Relaxed structures: C2/m NbSb2(20-1) on P-3m1 SrMg2N2(10-11)

2 cells of NbSb2(20-1) on 2 of SrMg2N2(10-11), with [1-12] along [1-210]; the film is strained by −0.4% and −4.4% in the plane and +1.8% along its normal. The learned potential PET-MAD placed the film on the substrate, for up to three pairs of terminations. DFT then relaxed up to 6 Å on each side of the interface, with the rest of the substrate held and the rest of the film rigid, and the same atoms of each slab alone.

The interface (28 Mg, 28 N, 12 Nb, 24 Sb and 14 Sr atoms), relaxed in r2SCAN+rVV10:
106
Lattice="-7.2053 0 0 -1.8013 -7.0607 0 0 0 48" pbc="T T F"
Mg -5.408 -4.285 7.069
Mg -1.805 -4.285 7.069
Sr -5.401 -1.145 7.531
Sr -1.798 -1.145 7.531
N -7.208 -3.344 7.577
N -3.605 -3.344 7.577
N -5.406 -6.245 7.98
N -1.803 -6.245 7.98
Mg -7.209 -5.318 8.661
Mg -3.606 -5.318 8.661
Mg -7.206 -2.837 9.656
Mg -3.604 -2.837 9.656
N -5.405 -1.889 10.346
N -1.802 -1.889 10.346
Sr -5.404 -6.932 10.536
Sr -1.802 -6.932 10.536
N -7.205 -4.833 10.715
N -3.603 -4.833 10.715
Mg -5.405 -3.877 11.354
Mg -1.802 -3.877 11.354
Mg -5.404 -1.472 12.488
Mg -1.801 -1.472 12.488
N -7.205 -0.509 13.173
N -3.603 -0.509 13.173
Sr -7.205 -5.515 13.32
Sr -3.603 -5.515 13.32
N -5.404 -3.459 13.467
N -1.801 -3.459 13.467
Mg -7.205 -2.497 14.152
Mg -3.603 -2.497 14.152
Mg -7.205 -0.094 15.287
Mg -3.603 -0.094 15.287
N -7.205 -6.191 15.972
N -3.603 -6.191 15.972
Sr -5.404 -4.136 16.119
Sr -1.801 -4.136 16.119
N -7.205 -2.081 16.265
N -3.603 -2.081 16.265
Mg -5.404 -1.118 16.951
Mg -1.801 -1.118 16.951
Mg -7.205 -5.776 18.085
Mg -3.603 -5.776 18.085
N -5.404 -4.812 18.77
N -1.801 -4.812 18.77
Sr -7.205 -2.757 18.917
Sr -3.603 -2.757 18.917
N -5.404 -0.702 19.064
N -1.801 -0.702 19.064
Mg -5.404 -6.8 19.749
Mg -1.801 -6.8 19.749
Mg -5.406 -4.399 20.896
Mg -1.792 -4.395 20.883
N -7.203 -3.432 21.471
N -3.593 -3.497 21.598
Sr -5.395 -1.341 21.705
Sr -1.799 -1.329 21.713
N -5.391 -6.388 21.9
N -1.806 -6.393 21.882
Mg -3.586 -5.468 22.549
Mg -7.217 -5.47 22.573
Mg -7.21 -2.977 23.488
Mg -3.564 -2.937 23.632
N -5.393 -2.021 24.171
N -1.769 -2.015 24.211
N -7.197 -4.866 24.557
Sr -7.164 -0.172 24.843
Sr -3.638 -0.071 24.764
N -3.591 -4.877 24.952
Mg -5.508 -3.869 25.225
Mg -1.64 -3.837 25.334
Sb -3.586 -5.18 27.179
Sb -7.13 -6.224 27.655
Sb -6.322 -2.611 27.678
Sb -2.887 -1.659 27.718
Nb -1.457 -3.934 28.632
Nb -0.516 -0.356 28.606
Nb -5.959 -4.632 29.688
Nb -5.06 -1.101 29.79
Sb -4.436 -6.887 30.298
Sb -3.559 -3.349 30.326
Sb -8.353 -5.873 30.715
Sb -7.463 -2.358 30.722
Sb -6.13 -4.589 32.718
Sb -5.229 -1.058 32.718
Sb -2.825 -3.586 33.031
Sb -1.925 -0.055 33.031
Nb -8.518 -5.851 33.678
Nb -7.618 -2.32 33.678
Nb -5.817 -6.555 34.881
Nb -4.917 -3.024 34.881
Sb -3.406 -5.295 35.528
Sb -2.505 -1.765 35.528
Sb -7.309 -4.288 35.843
Sb -6.409 -0.757 35.843
Sb -5.955 -6.513 37.837
Sb -5.054 -2.982 37.837
Sb -2.668 -5.501 38.215
Sb -1.767 -1.97 38.215
Nb -7.448 -4.244 38.766
Nb -6.547 -0.713 38.766
Nb -4.813 -4.931 39.945
Nb -3.912 -1.401 39.945
Sb -2.328 -3.693 40.757
Sb -1.427 -0.162 40.757
Sb -7.184 -6.197 41.025
Sb -6.283 -2.667 41.025

The strained slab of C2/m NbSb2(20-1) alone (12 Nb and 24 Sb atoms), relaxed in r2SCAN+rVV10:
36
Lattice="-7.2053 0 0 -1.8013 -7.0607 0 0 0 26.88" pbc="T T F"
Sb -7.019 -6.215 6.787
Sb -3.772 -5.163 6.843
Sb -6.118 -2.685 6.787
Sb -2.872 -1.633 6.843
Nb -1.323 -3.928 7.736
Nb -0.422 -0.397 7.736
Nb -5.896 -4.626 8.928
Nb -4.995 -1.096 8.928
Sb -4.347 -6.876 9.45
Sb -3.446 -3.346 9.45
Sb -8.302 -5.874 9.86
Sb -7.401 -2.343 9.86
Sb -6.061 -4.589 11.879
Sb -5.161 -1.059 11.879
Sb -2.757 -3.586 12.192
Sb -1.856 -0.056 12.192
Nb -8.45 -5.851 12.839
Nb -7.549 -2.321 12.839
Nb -5.749 -6.555 14.042
Nb -4.848 -3.025 14.042
Sb -3.337 -5.295 14.689
Sb -2.436 -1.765 14.689
Sb -7.241 -4.288 15.004
Sb -6.34 -0.758 15.004
Sb -5.886 -6.513 16.998
Sb -4.985 -2.983 16.998
Sb -2.599 -5.501 17.376
Sb -1.698 -1.971 17.376
Nb -7.379 -4.244 17.927
Nb -6.478 -0.714 17.927
Nb -4.744 -4.931 19.106
Nb -3.844 -1.401 19.106
Sb -2.259 -3.693 19.918
Sb -1.359 -0.163 19.918
Sb -7.115 -6.198 20.186
Sb -6.214 -2.667 20.186
